Relaxed surfaces of Hf2B3Pb (P-6m2)

Miller indices refer to the conventional cell with roughly a = 3.2 Å, c = 18.7 Å. A slab's termination, or an adsorbate's site, needn't be the most stable one. Unless it was free, the lattice is the bulk crystal's, which may come from another functional.

A (0001) slab (6 B, 4 Hf and 2 Pb atoms), relaxed in r2SCAN:
12
Lattice="3.1854 0 0 -1.5927 2.7586 0 0 0 30.5752" pbc="T T F"
Pb 0 1.839 7.453
Hf 0 0 10.162
B 1.593 0.92 11.815
B 0 1.839 11.827
Hf 0 0 13.549
B 1.593 0.92 15.288
B 0 1.839 15.288
Hf 0 0 17.026
B 0 1.839 18.748
B 1.593 0.92 18.76
Hf 0 0 20.414
Pb 0 1.839 23.122

A (11-20) slab (42 B, 28 Hf and 14 Pb atoms), relaxed in r2SCAN:
84
Lattice="5.5173 0 0 0 19.0759 0 0 0 24.5562" pbc="T T F"
Pb 4.61 7.799 7.167
Pb 4.61 11.277 7.167
Hf 2.778 4.817 7.401
Hf 2.778 14.259 7.401
Hf 2.754 1.662 7.54
Hf 2.754 17.414 7.54
B 0.867 0 7.637
B 4.637 0 7.637
B 0.89 3.425 7.592
B 4.621 3.404 7.6
B 0.89 15.651 7.592
B 4.621 15.672 7.6
Pb 1.938 7.531 8.663
Pb 1.938 11.545 8.663
Hf 5.499 5.103 9.041
Hf 5.499 13.973 9.041
B 1.837 0 9.141
B 3.662 0 9.143
Hf 5.508 1.723 9.115
B 1.834 3.415 9.121
B 3.662 3.423 9.128
B 1.834 15.661 9.121
B 3.662 15.653 9.128
Hf 5.508 17.353 9.115
Pb 4.63 7.849 10.466
Pb 4.63 11.227 10.466
B 0.913 0 10.718
B 4.581 0 10.717
Hf 2.746 1.736 10.723
B 0.904 3.494 10.696
B 4.58 3.482 10.698
Hf 2.741 5.125 10.673
Hf 2.741 13.951 10.673
B 0.904 15.582 10.696
B 4.58 15.594 10.698
Hf 2.746 17.34 10.723
B 1.819 0 12.278
B 3.673 0 12.278
Hf 5.502 1.754 12.278
B 1.815 3.487 12.278
B 3.664 3.495 12.278
Hf 5.483 5.186 12.278
Pb 1.919 7.793 12.278
Pb 1.919 11.283 12.278
Hf 5.483 13.889 12.278
B 1.815 15.589 12.278
B 3.664 15.581 12.278
Hf 5.502 17.322 12.278
B 0.913 0 13.838
B 4.581 0 13.839
Hf 2.746 1.736 13.833
Hf 2.746 17.34 13.833
B 0.904 3.494 13.86
B 4.58 3.482 13.858
Hf 2.741 5.125 13.883
Hf 2.741 13.951 13.883
B 0.904 15.582 13.86
B 4.58 15.594 13.858
Pb 4.63 7.849 14.091
Pb 4.63 11.227 14.091
B 1.837 0 15.415
B 3.662 0 15.413
Hf 5.508 1.723 15.442
B 1.834 3.415 15.435
B 3.662 3.423 15.428
B 1.834 15.661 15.435
B 3.662 15.653 15.428
Hf 5.508 17.353 15.442
Hf 5.499 5.103 15.515
Hf 5.499 13.973 15.515
Pb 1.938 7.531 15.894
Pb 1.938 11.545 15.894
B 0.867 0 16.919
B 4.637 0 16.919
Hf 2.754 1.662 17.017
B 0.89 3.425 16.964
B 4.621 3.404 16.957
B 0.89 15.651 16.964
B 4.621 15.672 16.957
Hf 2.754 17.414 17.017
Hf 2.778 4.817 17.155
Hf 2.778 14.259 17.155
Pb 4.61 7.799 17.389
Pb 4.61 11.277 17.389

A (10-13) slab (30 B, 20 Hf and 10 Pb atoms), relaxed in r2SCAN with the first 19 atoms held:
60
Lattice="3.1854 0 0 1.5927 20.7938 0 0 0 27.5023" pbc="T T F"
B 3.185 16.036 11.566
Pb 3.185 3.484 12.135
B 1.593 15.67 12.41
Hf 3.185 13.709 12.561
B 1.593 11.764 12.72
Hf 3.185 0.307 12.761
B 3.185 19.211 12.944
Pb 3.185 6.696 13.528
B 3.185 11.392 13.561
Hf 1.593 9.507 13.746
B 1.593 18.851 13.79
Hf 3.185 16.9 13.946
B 1.593 14.938 14.097
Pb 1.593 2.386 14.666
B 3.185 14.572 14.941
Hf 1.593 12.611 15.092
B 3.185 10.666 15.251
Hf 3.185 20.003 15.292
B 1.593 18.113 15.474
Hf 3.185 2.141 7.563
Hf 3.185 15.83 7.645
B 1.593 14.07 7.813
B 1.592 0.532 8.026
Pb 3.185 9.153 8.014
B 3.185 13.619 8.472
Hf 1.593 11.783 8.716
B 3.185 0.141 8.759
Pb 1.592 4.497 8.876
Hf 3.185 19.05 8.962
B 1.593 17.103 9.069
B 3.185 16.738 9.897
Hf 1.593 14.827 10.105
Hf 1.593 1.424 10.242
B 3.185 12.876 10.21
B 1.593 20.297 10.439
Pb 1.593 7.818 10.685
B 1.593 12.495 11.033
Hf 3.186 10.609 11.184
B 3.185 19.929 11.256
Hf 1.593 17.979 11.429
B 1.593 10.266 16.068
Hf 3.185 8.354 16.209
B 3.185 17.763 16.307
Pb 1.592 5.498 16.415
Hf 1.593 15.799 16.403
B 3.185 13.861 16.625
Pb 3.186 1.203 17.518
B 1.593 13.499 17.466
Hf 3.185 11.493 17.615
B 1.593 9.547 17.732
Hf 1.592 18.874 17.838
B 3.185 17.03 18.015
B 3.185 9.113 18.444
B 1.593 16.585 18.672
Hf 1.592 7.483 18.863
Hf 3.185 14.824 18.931
B 1.593 12.791 19.218
Pb 3.184 4.636 19.34
B 3.186 12.604 19.675
Pb 3.186 20.475 20.162

A (11-23) slab (42 B, 28 Hf and 14 Pb atoms), relaxed in r2SCAN with the first 36 atoms held:
84
Lattice="5.5173 0 0 2.7586 19.6652 0 0 0 28.0542" pbc="T T F"
B 1.839 1.809 11.778
B 3.678 1.815 11.78
Pb 4.598 9.789 12.135
Hf 5.517 16.043 12.06
Hf 5.517 3.421 12.182
B 3.678 17.73 12.482
B 7.356 17.73 12.482
Pb 1.839 6.006 12.829
Hf 2.759 12.375 12.783
Hf 5.517 19.417 12.905
B 4.598 13.987 13.186
B 6.437 13.98 13.185
B 0.92 1.428 13.324
B 4.598 1.422 13.323
Hf 2.759 15.656 13.605
Hf 2.759 3.034 13.727
Pb 1.839 9.402 13.68
B 4.598 17.343 14.027
B 6.437 17.343 14.027
Hf 5.517 11.988 14.328
Pb 4.598 5.619 14.374
Hf 2.759 19.03 14.45
B 3.678 13.593 14.73
B 7.356 13.6 14.731
B 1.839 1.035 14.868
B 3.678 1.041 14.869
Hf 5.517 15.269 15.15
Pb 4.598 9.015 15.225
Hf 5.517 2.647 15.272
B 3.678 16.956 15.572
B 7.356 16.956 15.572
Pb 1.839 5.232 15.919
Hf 2.759 11.601 15.873
Hf 5.517 18.643 15.995
B 4.598 13.213 16.276
B 6.437 13.206 16.275
Pb 1.898 11.409 7.071
Hf 5.548 13.92 8.097
Pb 4.69 10.996 8.561
B 3.657 15.223 8.638
B 7.389 15.234 8.655
Hf 5.525 16.924 9.003
B 3.634 18.509 9.507
B 7.407 18.513 9.505
Hf 2.752 13.237 9.639
Hf 2.766 0.503 9.821
B 4.605 14.832 10.118
B 6.434 14.817 10.124
Pb 1.846 10.206 10.245
B 0.895 2.204 10.313
B 4.623 2.187 10.312
Hf 2.776 3.63 10.536
Hf 2.763 16.479 10.527
B 4.608 18.136 10.958
B 6.432 18.136 10.961
Pb 4.475 6.375 11.183
Hf 5.518 12.78 11.213
Hf 5.519 0.159 11.351
B 3.68 14.369 11.638
B 7.353 14.383 11.649
B 4.595 0.638 16.405
B 0.921 0.653 16.416
Hf 2.76 14.862 16.703
Hf 2.759 2.241 16.842
Pb 1.717 8.647 16.872
B 4.608 16.551 17.096
B 6.432 16.551 17.093
Hf 5.535 11.392 17.518
Hf 2.763 18.208 17.528
B 1.864 12.834 17.742
B 3.654 12.817 17.742
Pb 4.604 4.815 17.809
B 1.846 0.19 17.936
B 3.675 0.204 17.93
Hf 5.525 14.518 18.234
Hf 5.511 1.785 18.415
B 3.634 16.177 18.547
B 7.407 16.174 18.549
Hf 5.525 17.763 19.051
B 3.657 19.464 19.416
B 7.389 19.453 19.399
Pb 1.931 4.026 19.493
Hf 2.79 1.101 19.957
Pb 4.657 3.612 20.983

A (11-21) slab (42 B, 28 Hf and 14 Pb atoms), relaxed in r2SCAN:
84
Lattice="5.5173 0 0 2.7586 19.1423 0 0 0 25.819" pbc="T T F"
Pb 1.869 11.56 7.068
Hf 5.551 14.244 7.632
B 3.647 15.633 7.939
B 7.379 15.655 7.953
Hf 5.517 17.378 8.043
Hf 2.758 1.558 8.342
B 3.626 19.029 8.295
B 7.401 19.03 8.292
B 0.892 3.305 8.55
Hf 2.786 4.718 8.496
Pb 4.604 7.653 8.487
Pb 4.656 11.348 8.545
B 4.623 3.282 8.559
Hf 2.745 13.827 9.231
B 4.597 15.489 9.462
B 6.425 15.482 9.472
Hf 2.755 17.182 9.611
B 4.6 18.895 9.785
B 6.423 18.895 9.788
Hf 5.513 1.476 9.916
Pb 1.916 7.356 9.961
B 1.839 3.16 10.072
B 3.666 3.168 10.081
Hf 5.506 4.845 10.143
Pb 1.856 10.944 10.367
Hf 5.502 13.631 10.852
B 3.667 15.269 11.026
B 7.34 15.285 11.031
Hf 5.507 17.019 11.21
B 3.676 18.752 11.358
B 7.342 18.753 11.356
Hf 2.749 1.343 11.517
B 0.907 3.097 11.651
B 4.583 3.083 11.651
Hf 2.738 4.73 11.768
Pb 4.609 7.42 11.8
Pb 4.656 10.831 12.186
Hf 2.726 13.439 12.442
B 4.58 15.133 12.598
B 6.424 15.124 12.597
Hf 2.748 16.863 12.753
B 4.582 18.612 12.909
B 6.435 18.612 12.909
Hf 5.507 1.22 13.066
B 1.821 2.949 13.221
B 3.666 2.958 13.222
Hf 5.484 4.643 13.377
Pb 1.896 7.251 13.634
Pb 1.852 10.663 14.019
Hf 5.497 13.352 14.051
B 3.666 14.985 14.168
B 7.341 14.999 14.168
Hf 5.507 16.739 14.301
B 3.676 18.472 14.461
B 7.342 18.472 14.463
Hf 2.749 1.063 14.609
B 0.909 2.814 14.793
B 4.581 2.797 14.788
Hf 2.743 4.452 14.967
Pb 4.614 7.139 15.454
Hf 2.747 13.237 15.676
B 4.598 14.922 15.747
B 6.424 14.914 15.738
Pb 4.674 10.722 15.858
Hf 2.754 16.606 15.903
B 4.6 18.33 16.034
B 6.423 18.329 16.031
Hf 5.513 0.9 16.208
B 3.666 2.6 16.347
B 1.838 2.593 16.357
Hf 5.503 4.255 16.587
Pb 1.897 6.735 17.274
Pb 1.846 10.432 17.334
Hf 5.544 13.363 17.322
B 3.651 14.777 17.269
B 7.382 14.8 17.26
Hf 5.517 16.523 17.477
B 3.626 18.195 17.523
B 7.401 18.195 17.527
Hf 2.759 0.705 17.776
B 0.889 2.449 17.879
B 4.62 2.428 17.866
Hf 2.792 3.838 18.186
Pb 4.629 6.52 18.753

A (11-22) slab (42 B, 28 Hf and 14 Pb atoms), relaxed in r2SCAN with the first 34 atoms held:
84
Lattice="5.5173 0 0 0 19.3401 0 0 0 26.991" pbc="T T F"
B 1.839 14.878 11.355
B 3.678 14.871 11.354
Pb 4.598 6.894 11.636
Hf 0 16.575 11.638
B 1.839 18.291 11.925
B 3.678 18.291 11.925
Hf 0 0.666 12.211
Pb 4.598 10.347 12.213
B 1.839 2.364 12.494
B 3.678 2.37 12.496
Hf 2.759 12.976 12.652
Hf 0 4.003 12.768
B 0.92 14.609 12.925
B 4.598 14.615 12.926
Pb 1.839 6.632 13.207
Hf 2.759 16.313 13.209
B 0.92 18.028 13.496
B 4.598 18.028 13.496
Hf 2.759 0.404 13.782
Pb 1.839 10.085 13.784
B 0.92 2.108 14.067
B 4.598 2.101 14.065
Hf 0 12.714 14.223
Hf 2.759 3.74 14.339
B 3.678 14.347 14.495
B 1.839 14.353 14.497
Pb 4.598 6.37 14.778
Hf 0 16.051 14.78
B 1.839 17.766 15.066
B 3.678 17.766 15.066
Hf 0 0.141 15.353
Pb 4.598 9.823 15.355
B 1.839 1.839 15.636
B 3.678 1.846 15.637
Pb 1.882 11.456 7.037
Hf 0.035 14.123 7.867
B 1.872 15.477 8.312
B 3.654 15.456 8.292
Pb 4.687 11.261 8.546
Hf 0.009 17.193 8.523
B 1.891 18.819 8.894
B 3.636 18.816 8.897
Hf 0.011 1.156 9.083
B 1.863 2.87 9.444
B 3.66 2.891 9.442
Hf 2.752 13.557 9.449
Hf 0.023 4.323 9.551
B 0.918 15.189 9.81
B 4.605 15.2 9.803
Pb 1.716 7.128 9.973
Hf 2.764 16.873 10.075
Pb 1.815 10.544 10.266
B 0.915 18.564 10.376
B 4.608 18.565 10.373
Hf 2.762 0.936 10.63
B 0.917 2.6 10.948
B 4.608 2.594 10.941
Hf 5.51 13.245 11.063
Hf 2.762 4.265 11.181
Hf 2.762 12.452 15.81
Hf 5.51 3.472 15.928
B 0.917 14.117 16.043
B 4.608 14.123 16.05
Hf 2.762 15.781 16.361
B 0.915 17.493 16.615
B 4.608 17.492 16.618
Pb 1.815 6.172 16.725
Hf 2.764 19.184 16.916
Pb 1.716 9.589 17.018
B 0.918 1.528 17.181
B 4.605 1.517 17.188
Hf 0.023 12.394 17.44
Hf 2.752 3.16 17.542
B 1.863 13.847 17.547
B 3.66 13.826 17.549
Hf 0.011 15.561 17.908
B 1.891 17.238 18.097
B 3.636 17.241 18.094
Pb 4.687 5.456 18.445
Hf 0.009 18.864 18.468
B 1.872 1.24 18.679
B 3.654 1.261 18.699
Hf 0.035 2.594 19.124
Pb 1.882 5.261 19.954

A (10-12) slab (48 B, 32 Hf and 16 Pb atoms), relaxed in r2SCAN with the first 34 atoms held:
96
Lattice="6.3708 0 0 0 19.8578 0 0 0 25.68" pbc="T T F"
B 1.593 17.047 11.113
B 4.778 17.047 11.113
B 0 0.769 11.191
B 3.185 0.769 11.191
Hf 0 15.121 11.513
Hf 3.185 15.121 11.513
B 1.593 13.212 11.919
B 4.778 13.212 11.919
B 1.593 0.52 12.076
B 4.778 0.52 12.076
Pb 0 4.926 12.394
Pb 3.185 4.926 12.394
Hf 0 18.463 12.48
Hf 3.185 18.463 12.48
B 0 12.951 12.8
B 3.185 12.951 12.8
B 1.593 16.536 12.88
B 4.778 16.536 12.88
Hf 1.593 11.105 13.224
Hf 4.778 11.105 13.224
Hf 0 1.854 13.42
Hf 3.185 1.854 13.42
Pb 0 8.289 13.366
Pb 3.185 8.289 13.366
B 1.593 0.003 13.841
B 4.778 0.003 13.841
B 0 16.281 13.763
B 3.185 16.281 13.763
Hf 1.593 14.355 14.163
Hf 4.778 14.355 14.163
B 0 12.446 14.569
B 3.185 12.446 14.569
B 0 19.611 14.727
B 3.185 19.611 14.727
Pb 3.183 10.162 7.518
Pb 6.362 10.109 7.601
B 6.354 14.457 7.684
Hf 1.544 12.802 7.95
Hf 4.8 12.818 7.954
B 1.604 17.947 7.972
Hf 0.003 3.189 8.133
Hf 3.188 3.189 8.136
B 0.114 17.784 8.55
B 3.09 17.754 8.531
B 4.782 1.637 8.72
B 1.596 1.657 8.72
Hf 1.566 15.837 8.887
Hf 4.8 15.935 8.854
Pb 4.78 5.648 9.31
Pb 1.593 5.653 9.31
B 3.187 13.999 9.324
B 6.357 14.006 9.365
B 3.192 1.296 9.472
B 6.37 1.295 9.472
Hf 4.782 19.192 9.777
Hf 1.6 19.243 9.867
B 1.597 13.721 10.192
B 4.766 13.734 10.187
B 0 17.292 10.246
B 3.189 17.29 10.246
Pb 1.597 9.083 10.359
Pb 4.771 9.09 10.366
Hf 3.187 11.879 10.55
Hf 6.366 11.876 10.561
Hf 1.594 2.666 10.844
Hf 4.78 2.667 10.843
Hf 4.78 17.67 15.034
Hf 1.591 17.668 15.052
Pb 1.598 4.067 15.313
Pb 4.782 4.077 15.308
B 1.593 12.21 15.439
B 4.776 12.216 15.439
B 0.012 15.782 15.484
B 3.177 15.794 15.48
Hf 3.173 10.318 15.835
Hf 0 10.436 16.01
Hf 1.593 0.999 16.116
Hf 4.778 0.994 16.114
Pb 1.573 7.505 16.179
Pb 4.79 7.493 16.189
B 4.787 15.547 16.32
B 1.59 15.538 16.355
B 0 19.017 16.504
B 3.19 19.019 16.51
Hf 3.211 13.697 16.818
Hf 6.345 13.616 16.852
B 4.681 11.736 17.146
B 1.687 11.765 17.169
B 1.595 18.644 17.242
B 4.781 18.658 17.206
B 3.184 11.589 17.712
Hf 3.225 16.902 17.691
Hf 6.343 16.893 17.688
B 4.795 15.141 17.98
Pb 0.001 3.047 18.085
Pb 3.187 3.035 18.091

A (11-23) slab (42 B, 28 Hf and 14 Pb atoms), relaxed in r2SCAN:
84
Lattice="5.5173 0 0 2.7586 19.6652 0 0 0 25.6783" pbc="T T F"
Pb 4.649 11.851 7.356
B 1.955 3.425 7.808
B 3.575 3.442 7.81
Hf 5.556 4.7 7.85
Hf 5.512 17.79 7.931
Pb 1.879 7.697 8.277
B 3.646 19.278 8.342
B 7.375 19.271 8.337
Hf 2.787 14.228 8.445
Hf 2.755 1.299 8.666
Pb 1.865 11.249 8.771
B 4.613 15.715 8.949
B 6.411 15.704 8.938
B 0.918 3 9.176
B 4.588 2.993 9.164
Hf 2.751 17.28 9.384
Hf 2.748 4.693 9.621
Pb 4.758 7.084 9.692
B 4.589 18.934 9.833
B 6.428 18.934 9.836
Hf 5.51 13.66 9.877
Hf 5.507 0.929 10.211
B 3.672 15.218 10.427
B 7.349 15.221 10.421
Pb 4.619 10.63 10.527
B 1.831 2.628 10.687
B 3.659 2.643 10.691
Hf 5.51 16.864 10.909
Hf 5.495 4.225 11.101
B 3.672 18.526 11.34
B 7.342 18.526 11.339
Hf 2.743 13.172 11.451
Pb 1.843 6.914 11.603
Hf 2.746 0.557 11.775
B 4.582 14.763 11.937
B 6.424 14.751 11.933
B 0.903 2.237 12.22
B 4.581 2.23 12.217
Pb 1.896 10.22 12.308
Hf 2.746 16.431 12.41
Hf 2.721 3.864 12.689
B 4.583 18.117 12.839
B 6.428 18.117 12.839
Hf 5.48 12.705 12.99
Hf 5.505 0.138 13.269
Pb 4.655 6.35 13.37
B 3.662 14.333 13.458
B 7.34 14.339 13.461
B 1.823 1.806 13.741
B 3.665 1.819 13.745
Hf 5.505 16.013 13.904
Pb 4.601 9.655 14.076
Hf 5.501 3.398 14.228
B 3.672 17.709 14.338
B 7.342 17.709 14.339
Hf 2.736 12.344 14.577
Hf 5.51 19.371 14.77
B 4.589 13.942 14.991
B 6.418 13.926 14.987
Pb 1.86 5.94 15.151
B 4.59 1.348 15.257
B 0.913 1.352 15.251
Hf 2.748 15.641 15.467
Hf 2.751 2.909 15.801
B 4.589 17.3 15.845
B 6.428 17.3 15.843
Pb 2 9.485 15.986
Hf 5.507 11.876 16.057
Hf 2.751 18.955 16.294
B 3.677 13.569 16.502
B 7.347 13.577 16.514
B 1.855 0.854 16.729
B 3.652 0.865 16.741
Pb 4.624 5.321 16.908
Hf 5.513 15.271 17.012
Hf 5.545 2.341 17.234
B 3.646 16.957 17.336
B 7.375 16.964 17.341
Pb 4.638 8.873 17.402
Hf 5.512 18.445 17.748
Hf 2.797 11.87 17.829
B 4.713 13.144 17.87
B 6.333 13.127 17.869
Pb 1.891 4.719 18.322

A (10-11) slab (48 B, 32 Hf and 16 Pb atoms), relaxed in r2SCAN with the first 36 atoms held:
96
Lattice="6.3708 0 0 1.5927 19.2744 0 0 0 25.921" pbc="T T F"
B 1.593 14.79 11.139
B 4.778 14.79 11.139
B 1.593 2.503 11.221
B 4.778 2.503 11.221
B 1.593 18.221 11.636
B 4.778 18.221 11.636
Pb 1.593 6.786 11.84
Pb 4.778 6.786 11.84
Hf 3.185 13.021 11.813
Hf 6.371 13.021 11.813
B 3.185 2.378 12.132
B 6.371 2.378 12.132
Pb 1.593 10.251 12.341
Pb 4.778 10.251 12.341
Hf 3.185 16.369 12.297
Hf 6.371 16.369 12.297
Hf 1.593 0.537 12.795
Hf 4.778 0.537 12.795
B 1.593 14.534 12.96
B 4.778 14.534 12.96
Hf 1.593 3.885 13.279
Hf 4.778 3.885 13.279
B 1.593 17.958 13.456
B 4.778 17.958 13.456
B 3.185 14.395 13.87
B 6.371 14.395 13.87
B 3.185 2.109 13.951
B 6.371 2.109 13.951
B 3.185 17.827 14.366
B 6.371 17.827 14.366
Hf 1.593 12.626 14.543
Hf 4.778 12.626 14.543
Pb 3.185 6.391 14.57
Pb 6.371 6.391 14.57
B 1.593 1.983 14.862
B 4.778 1.983 14.862
Hf 1.591 4.497 7.87
Hf 4.78 4.499 7.867
B 1.593 15.149 7.924
B 1.593 18.729 8.372
B 4.778 18.695 8.376
B 3.092 15.057 8.493
B 6.464 15.058 8.494
B 3.186 3.025 8.649
B 6.37 3.019 8.647
Pb 3.188 7.098 8.63
Pb 6.369 7.096 8.625
B 3.185 18.628 8.865
B 6.371 18.629 8.865
Hf 4.778 13.47 9.095
Hf 1.592 13.28 9.21
B 4.778 2.804 9.448
Pb 3.223 10.634 9.372
Pb 6.335 10.632 9.37
B 1.592 2.805 9.451
Hf 4.778 16.639 9.507
Hf 1.593 16.709 9.578
Hf 3.186 0.978 10.098
Hf 6.37 0.984 10.103
B 3.178 14.887 10.269
B 6.378 14.887 10.269
Hf 3.187 4.342 10.616
Hf 6.369 4.346 10.612
B 3.19 18.34 10.723
B 6.366 18.341 10.723
Hf 1.593 15.992 15.003
Hf 4.778 15.994 14.997
Hf 3.186 0.12 15.451
Hf 6.37 0.117 15.456
Pb 3.196 9.891 15.453
Pb 6.357 9.895 15.454
B 3.177 14.177 15.664
B 6.38 14.177 15.664
Hf 3.177 3.456 16.034
Hf 6.379 3.453 16.031
B 3.184 17.587 16.161
B 6.372 17.588 16.162
B 4.778 14.053 16.515
B 1.593 14.055 16.572
B 1.593 1.697 16.711
B 4.778 1.703 16.711
B 1.593 17.448 17.05
B 4.778 17.447 17.054
Pb 4.778 6.015 17.445
Hf 3.227 12.412 17.376
Hf 6.331 12.412 17.376
B 3.186 1.434 17.469
B 6.37 1.439 17.473
Pb 1.592 5.872 17.477
Hf 3.231 15.6 17.658
Hf 6.325 15.6 17.658
Hf 3.187 19.06 18.095
Hf 6.37 19.061 18.094
Pb 4.779 9.405 18.313
B 4.779 13.9 18.282
Pb 1.593 9.857 18.432
